Relaxed structures: I4/mcm TiSb2(110) on P42/mnm RuO2(100)

4 cells of TiSb2(110) on 8 of RuO2(100), with [1-11] along [01-1]; the film is strained by +4.8% and −2.9% in the plane and −0.5% along its normal. The learned potential PET-MAD placed the film on the substrate, for up to three pairs of terminations. DFT then relaxed up to 6 Å on each side of the interface, with the rest of the substrate held and the rest of the film rigid, and the same atoms of each slab alone.

The interface (96 O, 48 Ru, 48 Sb and 24 Ti atoms), relaxed in r2SCAN+rVV10:
216
Lattice="3.1103 4.4686 0 -15.5512 13.4057 0 0 0 40.32" pbc="T T F"
O -0.001 1.589 6.934
O -6.221 6.057 6.934
O -3.111 6.057 6.934
O -0.001 6.058 6.934
O -9.332 10.526 6.934
O -6.221 10.526 6.934
O -12.442 14.995 6.934
O -9.332 14.995 6.934
Ru -1.556 2.157 7.862
Ru -4.666 6.625 7.862
Ru -1.556 6.625 7.862
Ru -10.886 11.094 7.862
Ru -7.776 11.094 7.862
Ru -4.666 11.094 7.862
Ru -13.997 15.562 7.862
Ru -10.886 15.562 7.862
O -3.109 3.132 8.708
O 0.001 3.132 8.708
O -6.219 7.601 8.708
O -3.109 7.601 8.708
O -12.44 12.069 8.708
O -9.329 12.069 8.708
O -6.219 12.069 8.708
O -12.44 16.538 8.708
O -4.665 5.34 9.235
O -1.555 5.34 9.235
O 1.555 5.34 9.235
O -10.886 9.808 9.235
O -7.775 9.808 9.235
O -4.665 9.808 9.235
O -13.996 14.277 9.235
O -10.886 14.277 9.235
Ru 0 0.006 10.104
Ru -3.11 4.475 10.104
Ru 0 4.475 10.104
Ru -9.33 8.943 10.104
Ru -6.22 8.943 10.104
Ru -3.11 8.943 10.104
Ru -12.441 13.412 10.104
Ru -9.33 13.412 10.104
O -1.554 3.604 10.972
O 1.556 3.604 10.972
O -7.775 8.073 10.972
O -4.665 8.073 10.972
O -1.554 8.073 10.972
O -13.995 12.541 10.972
O -10.885 12.541 10.972
O -7.775 12.541 10.972
O 0.001 1.369 11.483
O -6.22 5.838 11.483
O -3.11 5.838 11.483
O 0.001 5.838 11.483
O -9.33 10.306 11.483
O -6.22 10.306 11.483
O -12.44 14.775 11.483
O -9.33 14.775 11.483
Ru -1.555 2.234 12.347
Ru 1.555 2.234 12.347
Ru -7.776 6.703 12.347
Ru -4.665 6.703 12.347
Ru -1.555 6.703 12.347
Ru -10.886 11.171 12.347
Ru -7.776 11.171 12.347
Ru -10.886 15.64 12.347
O -3.11 3.104 13.216
O 0 3.104 13.216
O -6.22 7.572 13.216
O -3.11 7.572 13.216
O -12.441 12.041 13.216
O -9.331 12.041 13.216
O -6.22 12.041 13.216
O -12.441 16.509 13.216
O -4.665 5.338 13.711
O -1.555 5.338 13.711
O 1.555 5.338 13.711
O -10.886 9.806 13.711
O -7.776 9.806 13.711
O -4.665 9.806 13.711
O -13.996 14.275 13.711
O -10.886 14.275 13.711
Ru 0.004 0.008 14.568
Ru -3.119 4.475 14.576
Ru -0.005 4.48 14.562
Ru -9.326 8.934 14.584
Ru -6.22 8.922 14.588
Ru -3.115 8.935 14.588
Ru -12.433 13.404 14.575
Ru -9.324 13.406 14.579
O -1.565 3.623 15.44
O 1.559 3.63 15.416
O -13.993 12.543 15.431
O -7.779 8.051 15.468
O -4.669 8.052 15.477
O -1.564 8.075 15.457
O -10.877 12.546 15.461
O -7.768 12.539 15.455
O 0.022 1.391 15.912
O -0.032 5.854 15.905
O -9.332 10.311 15.949
O -12.443 14.78 15.933
O -9.288 14.78 15.935
O -6.235 5.814 15.975
O -3.131 5.83 15.967
O -6.22 10.283 15.955
Ru 1.563 2.294 16.746
Ru -1.569 2.243 16.759
Ru -1.567 6.708 16.831
Ru -10.866 11.194 16.834
Ru -7.77 11.191 16.811
Ru -4.686 11.159 16.847
Ru -10.86 15.665 16.773
Ru -4.677 6.686 16.855
O -0.035 3.107 17.62
O -12.437 12.054 17.647
O -12.397 16.483 17.638
O -3.109 3.06 17.682
O -6.248 7.529 17.7
O -3.107 7.519 17.749
O -9.289 12.041 17.71
O -6.239 12.026 17.689
O 1.514 5.301 18.024
O -7.783 9.808 18.15
O -10.781 14.306 18.14
O -4.701 5.326 18.247
O -1.584 5.38 18.215
O -4.681 9.835 18.343
O -10.812 9.916 18.309
O -14.013 14.422 18.315
Ru -0.019 4.506 18.974
Ru 2.997 4.467 19.028
Ru -6.311 8.907 19.02
Ru -12.327 13.482 19.031
Ru -9.258 13.489 19.011
Ru -3.106 4.455 19.061
Ru -9.261 8.941 19.114
Ru -3.117 8.941 19.104
O 1.4 3.297 19.91
O -4.791 7.944 19.945
O -1.471 3.5 20.011
O -10.809 12.347 20.058
O -13.973 12.775 20.14
O -7.896 7.524 20.248
O -1.391 7.806 20.189
Ti -14.128 14.87 20.199
O -7.727 12.721 20.279
Sb -1.39 1.491 20.76
Sb -3.628 6.191 20.928
Ti -12.424 12.156 21.025
Ti -6.189 7.393 21.058
Sb -8.395 10.274 21.173
Sb -11.522 14.783 21.272
Ti -6.253 12.13 21.445
Ti -9.368 12.898 21.427
Ti -0.043 3.796 21.478
Ti -1.071 6.482 21.611
Ti -2.38 8.866 21.605
Sb -4.984 9.656 22.445
Sb -2.63 4.085 22.699
Sb -10.825 10.576 22.652
Sb -13.066 16.716 22.716
Sb -0.169 1.863 24.049
Sb -7.854 8.371 23.975
Sb -13.02 12.858 24.015
Sb 0.25 5.292 24.059
Sb -5.202 6.266 24.082
Sb -2.548 7.349 24.086
Sb -7.55 11.883 24.095
Sb -10.354 13.881 24.187
Sb -5.032 9.639 25.371
Sb -2.703 4.043 25.516
Sb -10.475 10.655 25.488
Sb -12.794 16.267 25.52
Ti 0.027 3.444 26.397
Ti -1.136 6.238 26.384
Ti -6.579 7.355 26.384
Ti -2.306 9.03 26.397
Ti -7.749 10.147 26.397
Ti -8.912 12.941 26.384
Ti -14.355 14.058 26.384
Ti -10.081 15.733 26.397
Sb 1.586 5.676 27.321
Sb -3.857 6.793 27.321
Sb -6.19 12.379 27.321
Sb -11.633 13.496 27.321
Sb 1.43 2.371 28.739
Sb -4.013 3.488 28.739
Sb -1.375 4.518 28.74
Sb -6.346 9.074 28.739
Sb -3.708 10.104 28.74
Sb -11.789 10.191 28.739
Sb -9.151 11.221 28.74
Sb -11.484 16.806 28.74
Sb 1.583 5.687 30.195
Sb -3.86 6.804 30.195
Sb -6.192 12.39 30.195
Sb -11.635 13.507 30.195
Ti 0.041 3.442 31.03
Ti -2.292 9.027 31.03
Ti -7.735 10.145 31.03
Ti -10.067 15.73 31.03
Ti -1.143 6.229 31.062
Ti -6.586 7.346 31.062
Ti -8.919 12.932 31.062
Ti -14.362 14.049 31.062
Sb -2.678 3.98 32.157
Sb -5.01 9.566 32.157
Sb -10.453 10.683 32.157
Sb -12.786 16.268 32.157
Sb -0.13 1.786 33.413
Sb 0.177 5.096 33.419
Sb -5.265 6.213 33.419
Sb -2.463 7.372 33.413
Sb -7.906 8.489 33.413
Sb -7.598 11.799 33.419
Sb -13.041 12.916 33.419
Sb -10.238 14.075 33.413

The strained slab of I4/mcm TiSb2(110) alone (48 Sb and 24 Ti atoms), relaxed in r2SCAN+rVV10:
72
Lattice="3.1103 4.4686 0 -15.5512 13.4057 0 0 0 25.92" pbc="T T F"
Sb 1.574 5.681 6.482
Sb -3.869 6.797 6.482
Sb -6.202 12.384 6.482
Sb -11.645 13.501 6.482
Ti 0.017 3.447 7.588
Ti -2.316 9.032 7.588
Ti -7.759 10.15 7.588
Ti -10.091 15.736 7.588
Ti -1.145 6.242 7.667
Ti -6.587 7.359 7.667
Ti -8.921 12.945 7.667
Ti -14.364 14.062 7.667
Sb -2.704 4.011 8.306
Sb -5.037 9.597 8.306
Sb -10.479 10.714 8.306
Sb -12.812 16.299 8.306
Sb -0.242 1.748 9.899
Sb 0.277 5.151 9.9
Sb -5.165 6.268 9.9
Sb -2.574 7.333 9.899
Sb -8.018 8.451 9.899
Sb -7.498 11.853 9.9
Sb -12.941 12.97 9.9
Sb -10.35 14.037 9.899
Sb -2.705 4.009 11.296
Sb -5.038 9.595 11.296
Sb -10.481 10.712 11.296
Sb -12.813 16.298 11.296
Ti 0.015 3.449 12.238
Ti -1.148 6.243 12.225
Ti -6.591 7.36 12.225
Ti -2.318 9.035 12.238
Ti -7.761 10.152 12.238
Ti -8.924 12.946 12.225
Ti -14.367 14.063 12.225
Ti -10.093 15.738 12.238
Sb 1.573 5.681 13.162
Sb -3.869 6.798 13.162
Sb -6.202 12.384 13.162
Sb -11.645 13.501 13.162
Sb 1.417 2.376 14.58
Sb -4.025 3.493 14.58
Sb -1.388 4.523 14.581
Sb -6.358 9.079 14.58
Sb -3.72 10.108 14.581
Sb -11.801 10.196 14.58
Sb -9.163 11.226 14.581
Sb -11.496 16.811 14.581
Sb 1.571 5.692 16.036
Sb -3.872 6.809 16.036
Sb -6.204 12.395 16.036
Sb -11.647 13.512 16.036
Ti 0.029 3.447 16.871
Ti -1.156 6.234 16.903
Ti -6.599 7.351 16.903
Ti -2.304 9.032 16.871
Ti -7.747 10.15 16.871
Ti -8.931 12.937 16.903
Ti -14.374 14.054 16.903
Ti -10.079 15.735 16.871
Sb -2.69 3.985 17.998
Sb -5.022 9.57 17.998
Sb -10.465 10.688 17.998
Sb -12.798 16.273 17.998
Sb -0.142 1.791 19.253
Sb 0.165 5.101 19.26
Sb -5.278 6.218 19.26
Sb -2.475 7.377 19.253
Sb -7.918 8.494 19.253
Sb -7.61 11.804 19.26
Sb -13.053 12.921 19.26
Sb -10.25 14.08 19.253
